Relaxed structures from a DFT study of W at the Σ5 (001) twist grain boundary in bcc Mo

They can include metastable forms and reference structures, such as a clean host or a free molecule. Learned potentials proposed many of the starting structures, and made any amorphous part.

A periodic cell (Mo163W), relaxed in r2SCAN with the first 32 atoms held:
164
Lattice="9.9636 0 0 0 9.9636 0 -1.9842 1.9842 26.1971" pbc="T T T"
Mo 8.542 0.077 0
Mo 5.398 1.915 0
Mo 3.56 5.059 0
Mo 0.416 6.897 0
Mo 2.547 2.244 0.391
Mo 6.412 4.729 0.389
Mo 7.529 7.226 0.391
Mo 1.431 9.711 0.389
Mo 3.637 0.346 1.726
Mo 0.344 1.646 1.73
Mo 8.619 5.328 1.726
Mo 5.326 6.629 1.73
Mo 7.367 2.426 1.924
Mo 4.48 3.487 1.946
Mo 1.596 4.55 1.923
Mo 2.384 7.408 1.924
Mo 9.462 8.469 1.946
Mo 6.578 9.532 1.923
Mo 4.986 2.981 24.251
Mo 1.066 5.079 24.274
Mo 3.925 5.868 24.273
Mo 0.004 7.963 24.251
Mo 6.049 10.062 24.274
Mo -1.057 10.85 24.273
Mo 1.845 2.138 24.471
Mo -1.837 3.827 24.467
Mo 6.827 7.12 24.471
Mo 3.145 8.81 24.467
Mo 6.228 4.914 25.808
Mo -1.239 6.03 25.807
Mo 1.246 9.896 25.808
Mo 3.743 11.012 25.807
Mo 8.488 0.495 3.419
Mo 5.457 1.498 3.413
Mo 2.484 2.453 3.401
Mo 9.463 3.486 3.41
Mo 6.479 4.522 3.396
Mo 3.506 5.477 3.418
Mo 0.475 6.479 3.413
Mo 7.466 7.435 3.401
Mo 4.481 8.468 3.41
Mo 1.497 9.504 3.397
Mo 3.487 0.488 4.947
Mo 0.494 1.505 4.946
Mo 8.469 5.47 4.946
Mo 5.476 6.486 4.945
Mo 7.468 2.49 4.986
Mo 4.484 3.486 5
Mo 1.498 4.483 4.993
Mo 2.486 7.472 4.986
Mo 9.466 8.468 5.001
Mo 6.479 9.465 4.993
Mo 9.466 3.486 6.546
Mo 6.474 4.487 6.541
Mo 4.486 8.467 6.546
Mo 1.491 9.467 6.542
Mo 5.477 1.494 6.551
Mo 2.49 2.49 6.552
Mo 3.489 5.477 6.556
Mo 0.494 6.477 6.552
Mo 7.472 7.472 6.55
Mo 8.47 10.457 6.557
Mo 0.495 1.494 8.1
Mo 7.475 2.49 8.112
Mo 1.492 4.493 8.149
Mo 8.464 5.479 8.105
Mo 5.478 6.477 8.098
Mo 2.493 7.473 8.112
Mo 3.482 10.462 8.106
Mo 4.487 3.477 8.15
Mo -0.496 8.457 8.154
Mo 6.474 9.474 8.151
Mo 5.478 1.494 9.689
W 2.495 2.526 9.701
Mo -0.476 3.48 9.686
Mo 6.458 4.486 9.68
Mo 3.484 5.439 9.7
Mo 0.498 6.476 9.69
Mo 7.477 7.508 9.699
Mo 4.505 8.463 9.686
Mo 1.474 9.468 9.682
Mo 8.462 10.421 9.702
Mo 0.494 1.487 11.162
Mo 7.575 2.554 11.175
Mo 8.365 5.41 11.177
Mo 5.48 6.475 11.158
Mo 2.593 7.533 11.174
Mo 3.384 10.388 11.181
Mo 4.626 3.337 11.363
Mo 1.354 4.624 11.364
Mo -0.348 8.313 11.369
Mo 6.326 9.617 11.371
Mo 2.431 2.727 12.706
Mo 3.55 5.236 12.716
Mo 7.411 7.715 12.706
Mo 8.53 10.214 12.712
Mo -0.43 3.079 13.09
Mo 6.409 4.893 13.096
Mo 4.551 8.06 13.088
Mo 1.429 9.871 13.098
Mo 6.731 2.048 13.486
Mo -0.746 5.919 13.488
Mo 1.748 7.028 13.487
Mo 4.236 10.904 13.494
Mo 4.835 3.14 14.828
Mo 1.151 4.823 14.823
Mo -0.147 8.12 14.829
Mo 6.133 9.805 14.823
Mo 1.93 1.883 15.02
Mo 7.974 3.983 15.046
Mo 4.055 6.081 15.021
Mo 6.912 6.865 15.018
Mo 2.993 8.964 15.046
Mo -0.927 11.062 15.02
Mo 6.94 1.984 16.494
Mo 0.001 3.006 16.51
Mo 2.993 3.982 16.506
Mo 5.985 4.958 16.516
Mo -0.955 5.98 16.497
Mo 1.958 6.965 16.494
Mo 4.983 7.989 16.511
Mo 7.975 8.964 16.506
Mo 1.003 9.939 16.516
Mo 4.027 10.962 16.499
Mo 4.975 2.988 18.041
Mo 1.009 4.976 18.045
Mo -0.007 7.97 18.041
Mo 5.992 9.958 18.045
Mo 1.997 1.983 18.092
Mo 7.975 3.98 18.1
Mo 3.99 5.977 18.085
Mo 6.979 6.965 18.092
Mo 2.993 8.962 18.101
Mo -0.992 10.959 18.084
Mo 6.976 1.991 19.638
Mo 2.994 3.978 19.644
Mo -0.992 5.973 19.647
Mo 1.994 6.972 19.639
Mo 7.975 8.96 19.644
Mo 3.99 10.955 19.648
Mo 0.004 2.986 19.65
Mo 5.985 4.974 19.656
Mo 4.986 7.968 19.651
Mo 1.004 9.956 19.656
Mo 1.988 1.988 21.25
Mo 4.986 2.985 21.195
Mo 1 4.982 21.202
Mo 3.989 5.969 21.21
Mo 6.97 6.97 21.25
Mo 0.004 7.966 21.195
Mo 5.982 9.963 21.202
Mo -0.993 10.951 21.21
Mo 7.986 3.977 21.253
Mo 3.004 8.959 21.253
Mo 6.976 2.007 22.779
Mo 0.004 2.983 22.788
Mo 2.997 3.958 22.784
Mo 6.021 4.98 22.8
Mo -1.029 5.966 22.797
Mo 1.994 6.989 22.779
Mo 4.986 7.965 22.788
Mo 7.979 8.94 22.784
Mo 1.039 9.962 22.8
Mo 3.953 10.948 22.797

A periodic cell (Mo163W), relaxed in r2SCAN with the first 32 atoms held:
164
Lattice="9.9636 0 0 0 9.9636 0 -1.9842 1.9842 26.1971" pbc="T T T"
Mo 8.542 0.077 0
Mo 5.398 1.915 0
Mo 3.56 5.059 0
Mo 0.416 6.897 0
Mo 2.547 2.244 0.391
Mo 6.412 4.729 0.389
Mo 7.529 7.226 0.391
Mo 1.431 9.711 0.389
Mo 3.637 0.346 1.726
Mo 0.344 1.646 1.73
Mo 8.619 5.328 1.726
Mo 5.326 6.629 1.73
Mo 7.367 2.426 1.924
Mo 4.48 3.487 1.946
Mo 1.596 4.55 1.923
Mo 2.384 7.408 1.924
Mo 9.462 8.469 1.946
Mo 6.578 9.532 1.923
Mo 4.986 2.981 24.251
Mo 1.066 5.079 24.274
Mo 3.925 5.868 24.273
Mo 0.004 7.963 24.251
Mo 6.049 10.062 24.274
Mo -1.057 10.85 24.273
Mo 1.845 2.138 24.471
Mo -1.837 3.827 24.467
Mo 6.827 7.12 24.471
Mo 3.145 8.81 24.467
Mo 6.228 4.914 25.808
Mo -1.239 6.03 25.807
Mo 1.246 9.896 25.808
Mo 3.743 11.012 25.807
Mo 8.488 0.495 3.418
Mo 5.457 1.497 3.413
Mo 2.484 2.453 3.4
Mo 9.463 3.486 3.409
Mo 6.479 4.522 3.396
Mo 3.506 5.477 3.418
Mo 0.475 6.479 3.413
Mo 7.465 7.435 3.4
Mo 4.481 8.468 3.409
Mo 1.497 9.504 3.396
Mo 3.487 0.488 4.947
Mo 0.494 1.505 4.945
Mo 8.469 5.47 4.946
Mo 5.476 6.487 4.945
Mo 7.468 2.49 4.986
Mo 4.484 3.486 5
Mo 1.498 4.483 4.993
Mo 2.486 7.472 4.986
Mo 9.466 8.468 5.001
Mo 6.48 9.465 4.993
Mo 2.49 2.49 6.548
Mo -0.496 3.486 6.545
Mo 6.473 4.487 6.541
Mo 7.471 7.472 6.549
Mo 4.485 8.468 6.546
Mo 1.491 9.468 6.54
Mo 5.476 1.494 6.551
Mo 3.489 5.476 6.557
Mo 0.494 6.476 6.551
Mo 8.47 10.458 6.556
Mo 0.496 1.495 8.099
Mo 7.474 2.49 8.111
Mo 8.463 5.481 8.105
Mo 5.477 6.477 8.099
Mo 2.494 7.471 8.111
Mo 3.483 10.461 8.105
Mo 4.487 3.476 8.153
Mo 1.492 4.494 8.151
Mo -0.496 8.456 8.153
Mo 6.473 9.473 8.152
Mo 5.48 1.494 9.685
Mo 2.498 2.528 9.694
Mo -0.478 3.486 9.681
Mo 6.456 4.486 9.68
Mo 3.483 5.439 9.702
Mo 0.498 6.476 9.688
Mo 7.477 7.51 9.699
Mo 4.505 8.465 9.685
Mo 1.475 9.464 9.676
Mo 8.462 10.421 9.698
W 0.499 1.494 11.155
Mo 7.581 2.555 11.177
Mo 8.364 5.413 11.179
Mo 5.481 6.476 11.155
Mo 2.595 7.536 11.176
Mo 3.378 10.393 11.18
Mo 4.641 3.329 11.37
Mo 1.341 4.635 11.373
Mo -0.343 8.315 11.37
Mo 6.32 9.621 11.374
Mo 2.433 2.736 12.707
Mo 3.551 5.23 12.707
Mo 7.413 7.72 12.703
Mo 8.53 10.213 12.71
Mo -0.425 3.067 13.098
Mo 6.4 4.906 13.104
Mo 4.561 8.047 13.097
Mo 1.422 9.886 13.105
Mo 6.732 2.052 13.485
Mo -0.749 5.922 13.487
Mo 1.753 7.028 13.484
Mo 4.234 10.897 13.488
Mo 4.835 3.135 14.829
Mo 1.148 4.829 14.826
Mo -0.144 8.117 14.831
Mo 6.132 9.81 14.824
Mo 1.932 1.884 15.022
Mo 7.972 3.985 15.045
Mo 4.054 6.078 15.02
Mo 6.912 6.868 15.019
Mo 2.994 8.963 15.045
Mo -0.929 11.062 15.023
Mo 6.94 1.985 16.495
Mo 0.001 3.007 16.51
Mo 2.993 3.983 16.505
Mo 5.984 4.959 16.515
Mo -0.956 5.98 16.499
Mo 1.959 6.966 16.495
Mo 4.982 7.988 16.51
Mo 7.975 8.964 16.505
Mo 1.003 9.94 16.515
Mo 4.026 10.961 16.5
Mo 4.975 2.988 18.042
Mo 1.009 4.976 18.046
Mo -0.007 7.97 18.043
Mo 5.991 9.958 18.045
Mo 1.996 1.983 18.093
Mo 7.974 3.98 18.1
Mo 3.99 5.977 18.085
Mo 6.978 6.966 18.092
Mo 2.993 8.962 18.1
Mo -0.992 10.959 18.085
Mo 6.975 1.991 19.639
Mo 2.993 3.978 19.644
Mo -0.993 5.973 19.648
Mo 1.994 6.972 19.639
Mo 7.975 8.96 19.644
Mo 3.989 10.955 19.648
Mo 0.004 2.987 19.65
Mo 5.985 4.974 19.656
Mo 4.986 7.969 19.651
Mo 1.003 9.956 19.656
Mo 1.988 1.989 21.25
Mo 4.986 2.985 21.195
Mo 1 4.982 21.203
Mo 3.989 5.969 21.21
Mo 0.004 7.966 21.195
Mo 5.982 9.964 21.203
Mo -0.993 10.951 21.21
Mo 7.986 3.977 21.253
Mo 6.97 6.971 21.25
Mo 3.004 8.959 21.253
Mo 6.976 2.007 22.779
Mo 0.004 2.983 22.788
Mo 2.997 3.958 22.784
Mo 6.021 4.98 22.801
Mo -1.029 5.967 22.797
Mo 1.994 6.989 22.779
Mo 4.986 7.965 22.789
Mo 7.979 8.94 22.784
Mo 1.039 9.962 22.8
Mo 3.953 10.949 22.797

A periodic cell (Mo163W), relaxed in r2SCAN with the first 32 atoms held:
164
Lattice="9.9636 0 0 0 9.9636 0 -1.9842 1.9842 26.1971" pbc="T T T"
Mo 8.542 0.077 0
Mo 5.398 1.915 0
Mo 3.56 5.059 0
Mo 0.416 6.897 0
Mo 2.547 2.244 0.391
Mo 6.412 4.729 0.389
Mo 7.529 7.226 0.391
Mo 1.431 9.711 0.389
Mo 3.637 0.346 1.726
Mo 0.344 1.646 1.73
Mo 8.619 5.328 1.726
Mo 5.326 6.629 1.73
Mo 7.367 2.426 1.924
Mo 4.48 3.487 1.946
Mo 1.596 4.55 1.923
Mo 2.384 7.408 1.924
Mo 9.462 8.469 1.946
Mo 6.578 9.532 1.923
Mo 4.986 2.981 24.251
Mo 1.066 5.079 24.274
Mo 3.925 5.868 24.273
Mo 0.004 7.963 24.251
Mo 6.049 10.062 24.274
Mo -1.057 10.85 24.273
Mo 1.845 2.138 24.471
Mo -1.837 3.827 24.467
Mo 6.827 7.12 24.471
Mo 3.145 8.81 24.467
Mo 6.228 4.914 25.808
Mo -1.239 6.03 25.807
Mo 1.246 9.896 25.808
Mo 3.743 11.012 25.807
Mo 8.488 0.495 3.419
Mo 5.457 1.497 3.413
Mo 2.484 2.452 3.4
Mo 9.464 3.486 3.41
Mo 6.48 4.521 3.396
Mo 3.506 5.476 3.418
Mo 0.475 6.479 3.413
Mo 7.466 7.434 3.4
Mo 4.482 8.468 3.41
Mo 1.498 9.503 3.397
Mo 3.488 0.487 4.946
Mo 0.495 1.504 4.945
Mo 8.47 5.469 4.946
Mo 5.477 6.486 4.944
Mo 7.469 2.489 4.986
Mo 4.485 3.485 5.001
Mo 1.499 4.482 4.993
Mo 2.487 7.471 4.986
Mo 9.467 8.467 5.001
Mo 6.481 9.464 4.993
Mo 2.491 2.489 6.55
Mo -0.495 3.485 6.546
Mo 6.474 4.485 6.54
Mo 7.473 7.471 6.55
Mo 4.487 8.467 6.546
Mo 1.492 9.467 6.541
Mo 5.478 1.493 6.551
Mo 3.49 5.474 6.557
Mo 0.496 6.475 6.55
Mo 8.472 10.456 6.558
Mo 0.497 1.494 8.098
Mo 7.478 2.488 8.112
Mo 8.465 5.478 8.105
Mo 5.479 6.475 8.094
Mo 2.495 7.47 8.109
Mo 3.483 10.46 8.105
Mo 4.488 3.473 8.154
Mo 1.494 4.491 8.153
Mo -0.494 8.456 8.155
Mo 6.476 9.473 8.154
Mo 5.482 1.493 9.684
Mo 2.5 2.526 9.701
Mo -0.474 3.482 9.685
Mo 6.459 4.482 9.675
Mo 3.482 5.435 9.701
Mo 0.499 6.474 9.683
Mo 7.483 7.51 9.699
Mo 4.506 8.464 9.683
Mo 1.477 9.466 9.677
Mo 8.466 10.42 9.705
Mo 5.484 6.469 11.139
Mo 0.503 1.491 11.15
Mo 7.583 2.558 11.176
Mo 8.363 5.406 11.178
Mo 2.599 7.533 11.168
Mo 3.384 10.387 11.178
Mo 4.653 3.324 11.374
Mo 1.332 4.64 11.378
Mo -0.328 8.305 11.374
Mo 6.314 9.622 11.38
Mo 2.44 2.742 12.7
Mo 3.551 5.23 12.703
Mo 7.415 7.726 12.697
Mo 8.536 10.207 12.704
Mo -0.394 3.044 13.114
Mo 6.37 4.939 13.132
W 4.581 8.033 13.109
Mo 1.412 9.9 13.109
Mo 6.741 2.054 13.479
Mo -0.752 5.92 13.483
Mo 1.763 7.036 13.481
Mo 4.233 10.896 13.485
Mo 4.84 3.131 14.829
Mo 1.145 4.836 14.824
Mo -0.142 8.112 14.829
Mo 6.127 9.815 14.821
Mo 1.934 1.889 15.02
Mo 7.974 3.985 15.032
Mo 4.045 6.074 15.027
Mo 6.913 6.872 15.018
Mo 2.986 8.967 15.046
Mo -0.929 11.058 15.02
Mo 6.941 1.986 16.493
Mo -0.001 3.008 16.507
Mo 2.992 3.982 16.504
Mo 5.986 4.959 16.515
Mo -0.959 5.98 16.498
Mo 1.957 6.967 16.498
Mo 4.981 7.988 16.508
Mo 7.975 8.964 16.503
Mo 1.002 9.942 16.517
Mo 4.027 10.963 16.5
Mo 4.975 2.989 18.042
Mo 1.009 4.977 18.045
Mo -0.008 7.97 18.043
Mo 5.991 9.959 18.045
Mo 1.996 1.984 18.092
Mo 7.974 3.98 18.096
Mo 3.99 5.977 18.086
Mo 6.978 6.966 18.092
Mo 2.992 8.963 18.101
Mo -0.992 10.959 18.084
Mo 6.975 1.991 19.638
Mo 0.003 2.987 19.649
Mo 2.993 3.979 19.643
Mo -0.993 5.974 19.647
Mo 1.993 6.973 19.64
Mo 4.985 7.969 19.649
Mo 7.974 8.96 19.643
Mo 3.99 10.956 19.647
Mo 5.985 4.974 19.655
Mo 1.003 9.957 19.656
Mo 1.987 1.989 21.25
Mo 4.986 2.985 21.195
Mo 1 4.982 21.203
Mo 3.989 5.97 21.21
Mo 6.969 6.971 21.25
Mo 0.004 7.967 21.195
Mo 5.982 9.964 21.202
Mo -0.994 10.952 21.209
Mo 7.986 3.977 21.252
Mo 3.004 8.959 21.253
Mo 6.976 2.007 22.779
Mo 0.004 2.983 22.788
Mo 2.996 3.958 22.784
Mo 6.021 4.98 22.801
Mo -1.029 5.967 22.797
Mo 1.994 6.989 22.779
Mo 4.986 7.965 22.788
Mo 7.978 8.94 22.784
Mo 1.039 9.963 22.801
Mo 3.953 10.949 22.797

A slab (Mo163W), relaxed in r2SCAN with the first 32 atoms held:
164
Lattice="9.9636 0 0 0 9.9636 0 0 0 38.3" pbc="T T F"
Mo 6.091 0.108 15.738
Mo 8.925 0.887 15.743
Mo 5.013 2.987 15.703
Mo 1.109 5.09 15.738
Mo 3.943 5.869 15.743
Mo 0.031 7.969 15.703
Mo 1.841 2.189 15.95
Mo 8.189 3.787 15.952
Mo 6.823 7.171 15.95
Mo 3.207 8.769 15.952
Mo 3.747 1.057 17.239
Mo 6.282 4.921 17.241
Mo 8.729 6.039 17.239
Mo 1.3 9.903 17.241
Mo 6.525 2.136 17.725
Mo 3.495 3.86 17.706
Mo 1.543 7.118 17.725
Mo 8.477 8.842 17.706
Mo 9.441 1.721 18.032
Mo 0.591 4.265 18.031
Mo 4.458 6.703 18.032
Mo 5.572 9.247 18.031
Mo 1.653 2.368 19.405
Mo 8.374 3.621 19.4
Mo 6.635 7.35 19.405
Mo 3.392 8.603 19.4
Mo 7.506 0.505 19.589
Mo 4.61 1.551 19.585
Mo 5.417 4.436 19.588
Mo 2.524 5.487 19.589
Mo 9.592 6.533 19.585
Mo 0.435 9.418 19.588
Mo 9.124 1.214 6.5
Mo 1.917 1.78 6.504
Mo 5.134 3.212 6.5
Mo 7.903 3.765 6.504
Mo 1.132 5.209 6.5
Mo 3.921 5.767 6.502
Mo 7.105 7.192 6.499
Mo 9.881 7.754 6.501
Mo 3.141 9.179 6.497
Mo 5.896 9.751 6.487
Mo 4.028 1.007 7.942
Mo 7.002 1.979 7.941
Mo 0.042 3.004 7.941
Mo 3.017 3.972 7.937
Mo 6.021 4.998 7.945
Mo 8.995 5.964 7.944
Mo 2.032 6.991 7.939
W 5.004 7.949 7.949
Mo 8.009 8.981 7.938
Mo 1.024 9.952 7.943
Mo 9.004 0.995 9.537
Mo 2.026 1.99 9.548
Mo 5.018 2.992 9.533
Mo 8.005 3.981 9.549
Mo 1.031 4.988 9.536
Mo 4.016 5.969 9.541
Mo 0.029 7.968 9.534
Mo 6.009 9.963 9.537
Mo 7.01 6.977 9.551
Mo 3.022 8.97 9.551
Mo 4.015 0.998 11.11
Mo 7.006 1.995 11.099
Mo 0.034 2.988 11.098
Mo 3.023 3.979 11.097
Mo 6.017 4.981 11.111
Mo 8.997 5.976 11.111
Mo 2.024 6.977 11.098
Mo 5.015 7.97 11.099
Mo 8.007 8.964 11.099
Mo 1.033 9.962 11.11
Mo 6.009 0.007 12.674
Mo 9.003 0.988 12.675
Mo 2.016 1.995 12.72
Mo 5.016 2.991 12.664
Mo 8.014 3.978 12.722
Mo 1.028 4.992 12.673
Mo 4.02 5.967 12.674
Mo 6.998 6.98 12.722
Mo 0.032 7.968 12.665
Mo 3.033 8.964 12.72
Mo 7.006 2.013 14.231
Mo 0.034 2.989 14.223
Mo 3.026 3.965 14.23
Mo 2.024 6.994 14.23
Mo 5.015 7.97 14.224
Mo 8.007 8.946 14.23
Mo 1.072 0.01 14.26
Mo 3.977 0.985 14.259
Mo 6.052 4.989 14.261
Mo 8.96 5.969 14.261
Mo 2.523 0.504 21.051
Mo 9.501 1.536 21.055
Mo 6.526 2.494 21.066
Mo 3.499 3.496 21.064
Mo 0.528 4.455 21.054
Mo 7.504 5.486 21.051
Mo 4.519 6.518 21.054
Mo 1.545 7.476 21.066
Mo 8.481 8.478 21.064
Mo 5.51 9.437 21.055
Mo 1.528 2.488 22.621
Mo 8.499 3.503 22.622
Mo 6.51 7.47 22.621
Mo 3.518 8.485 22.622
Mo 7.503 0.505 22.658
Mo 4.517 1.502 22.658
Mo 5.509 4.49 22.658
Mo 2.522 5.487 22.658
Mo 9.499 6.484 22.659
Mo 0.527 9.472 22.658
Mo 2.521 0.503 24.197
Mo 9.496 1.506 24.197
Mo 6.511 2.498 24.196
Mo 3.518 3.491 24.203
Mo 0.531 4.49 24.196
Mo 7.503 5.485 24.197
Mo 4.515 6.488 24.197
Mo 1.53 7.48 24.196
Mo 8.499 8.473 24.203
Mo 5.513 9.472 24.197
Mo 7.502 0.508 25.804
Mo 4.522 1.503 25.803
Mo 1.528 2.497 25.782
Mo 8.497 3.492 25.796
Mo 5.511 4.489 25.803
Mo 2.52 5.49 25.804
Mo 9.504 6.485 25.803
Mo 6.51 7.479 25.782
Mo 3.515 8.474 25.796
Mo 0.53 9.471 25.803
Mo 2.522 0.495 27.345
Mo 9.487 1.502 27.342
Mo 6.509 2.498 27.317
Mo 3.529 3.493 27.345
Mo 0.53 4.501 27.341
Mo 7.503 5.477 27.345
Mo 4.505 6.484 27.342
Mo 1.527 7.48 27.317
Mo 8.511 8.475 27.345
Mo 5.512 9.483 27.341
Mo 1.526 2.497 28.9
Mo 6.508 7.479 28.9
Mo 7.484 0.515 28.982
Mo 4.525 1.522 28.984
Mo 8.492 3.476 28.982
Mo 5.531 4.482 28.982
Mo 2.502 5.497 28.982
Mo 9.507 6.504 28.984
Mo 3.51 8.458 28.983
Mo 0.549 9.464 28.982
Mo 6.51 2.501 30.324
Mo 1.527 7.483 30.324
Mo 2.535 0.635 30.422
Mo 9.626 1.489 30.421
Mo 3.388 3.51 30.424
Mo 0.515 4.361 30.42
Mo 7.516 5.617 30.422
Mo 4.645 6.471 30.421
Mo 8.371 8.492 30.424
Mo 5.496 9.343 30.42
Mo 1.527 2.5 31.806
Mo 6.508 7.482 31.806

A slab (Mo163W), relaxed in r2SCAN with the first 32 atoms held:
164
Lattice="9.9636 0 0 0 9.9636 0 0 0 38.3" pbc="T T F"
Mo 6.091 0.108 15.738
Mo 8.925 0.887 15.743
Mo 5.013 2.987 15.703
Mo 1.109 5.09 15.738
Mo 3.943 5.869 15.743
Mo 0.031 7.969 15.703
Mo 1.841 2.189 15.95
Mo 8.189 3.787 15.952
Mo 6.823 7.171 15.95
Mo 3.207 8.769 15.952
Mo 3.747 1.057 17.239
Mo 6.282 4.921 17.241
Mo 8.729 6.039 17.239
Mo 1.3 9.903 17.241
Mo 6.525 2.136 17.725
Mo 3.495 3.86 17.706
Mo 1.543 7.118 17.725
Mo 8.477 8.842 17.706
Mo 9.441 1.721 18.032
Mo 0.591 4.265 18.031
Mo 4.458 6.703 18.032
Mo 5.572 9.247 18.031
Mo 1.653 2.368 19.405
Mo 8.374 3.621 19.4
Mo 6.635 7.35 19.405
Mo 3.392 8.603 19.4
Mo 7.506 0.505 19.589
Mo 4.61 1.551 19.585
Mo 5.417 4.436 19.588
Mo 2.524 5.487 19.589
Mo 9.592 6.533 19.585
Mo 0.435 9.418 19.588
Mo 9.119 1.209 6.501
Mo 1.924 1.772 6.498
Mo 5.126 3.196 6.502
Mo 7.901 3.764 6.504
Mo 1.129 5.208 6.499
Mo 3.913 5.75 6.5
Mo 7.111 7.185 6.505
Mo 9.876 7.75 6.501
Mo 3.131 9.174 6.49
Mo 5.886 9.746 6.493
Mo 7.003 1.976 7.94
Mo 0.04 3 7.938
Mo 3.013 3.968 7.939
Mo 6.017 4.994 7.943
Mo 8.993 5.96 7.946
Mo 2.033 6.988 7.94
Mo 5.006 7.956 7.938
Mo 8.008 8.979 7.938
Mo 1.024 9.95 7.943
W 4.029 1.014 7.952
Mo 9.004 0.994 9.538
Mo 5.019 2.994 9.537
Mo 8.003 3.98 9.549
Mo 1.03 4.987 9.536
Mo 4.018 5.971 9.536
Mo 7.008 6.977 9.548
Mo 0.029 7.967 9.533
Mo 3.024 8.97 9.548
Mo 6.011 9.963 9.539
Mo 2.024 1.99 9.551
Mo 4.015 0.997 11.11
Mo 7.007 1.994 11.1
Mo 0.033 2.989 11.098
Mo 3.023 3.983 11.098
Mo 6.017 4.984 11.111
Mo 8.996 5.976 11.11
Mo 2.025 6.977 11.097
Mo 5.015 7.97 11.099
Mo 8.008 8.963 11.099
Mo 1.033 9.961 11.111
Mo 6.01 0.007 12.675
Mo 9.003 0.988 12.675
Mo 2.016 1.995 12.721
Mo 5.016 2.991 12.665
Mo 8.014 3.978 12.722
Mo 1.028 4.992 12.673
Mo 4.02 5.967 12.674
Mo 6.998 6.98 12.722
Mo 0.032 7.968 12.664
Mo 3.033 8.964 12.72
Mo 7.006 2.013 14.231
Mo 0.034 2.989 14.224
Mo 3.026 3.966 14.229
Mo 2.023 6.994 14.23
Mo 5.015 7.97 14.223
Mo 8.007 8.947 14.231
Mo 1.072 0.01 14.259
Mo 3.977 0.985 14.259
Mo 6.052 4.989 14.262
Mo 8.96 5.969 14.261
Mo 2.523 0.504 21.051
Mo 9.501 1.536 21.055
Mo 6.526 2.494 21.066
Mo 3.499 3.496 21.064
Mo 0.528 4.455 21.054
Mo 7.504 5.486 21.051
Mo 4.519 6.518 21.054
Mo 1.545 7.476 21.066
Mo 8.481 8.478 21.064
Mo 5.51 9.437 21.055
Mo 1.528 2.488 22.621
Mo 8.499 3.503 22.622
Mo 6.51 7.47 22.621
Mo 3.518 8.485 22.622
Mo 7.503 0.505 22.658
Mo 4.517 1.502 22.658
Mo 5.509 4.49 22.658
Mo 2.522 5.487 22.658
Mo 9.499 6.484 22.659
Mo 0.527 9.472 22.658
Mo 2.521 0.503 24.197
Mo 9.496 1.506 24.197
Mo 6.511 2.498 24.196
Mo 3.518 3.491 24.203
Mo 0.531 4.49 24.196
Mo 7.503 5.485 24.197
Mo 4.515 6.488 24.197
Mo 1.53 7.48 24.196
Mo 8.5 8.473 24.203
Mo 5.513 9.472 24.196
Mo 7.502 0.508 25.804
Mo 4.522 1.503 25.803
Mo 1.528 2.497 25.782
Mo 8.497 3.492 25.796
Mo 5.512 4.489 25.803
Mo 2.52 5.49 25.804
Mo 9.504 6.485 25.803
Mo 6.51 7.479 25.782
Mo 3.516 8.474 25.796
Mo 0.53 9.47 25.802
Mo 2.522 0.495 27.344
Mo 9.487 1.502 27.342
Mo 6.509 2.498 27.317
Mo 3.529 3.493 27.345
Mo 0.53 4.501 27.341
Mo 7.503 5.477 27.344
Mo 4.505 6.484 27.342
Mo 1.527 7.48 27.317
Mo 8.511 8.475 27.345
Mo 5.512 9.483 27.341
Mo 1.526 2.497 28.899
Mo 6.508 7.478 28.899
Mo 7.484 0.514 28.982
Mo 4.525 1.522 28.984
Mo 8.493 3.476 28.983
Mo 5.532 4.481 28.982
Mo 2.502 5.496 28.982
Mo 9.507 6.504 28.984
Mo 3.511 8.457 28.983
Mo 0.55 9.463 28.982
Mo 6.51 2.5 30.324
Mo 1.528 7.481 30.324
Mo 2.536 0.636 30.422
Mo 9.626 1.488 30.421
Mo 3.388 3.509 30.424
Mo 0.516 4.362 30.42
Mo 7.517 5.618 30.422
Mo 4.644 6.47 30.421
Mo 8.37 8.491 30.424
Mo 5.497 9.344 30.42
Mo 1.526 2.5 31.806
Mo 6.508 7.482 31.806
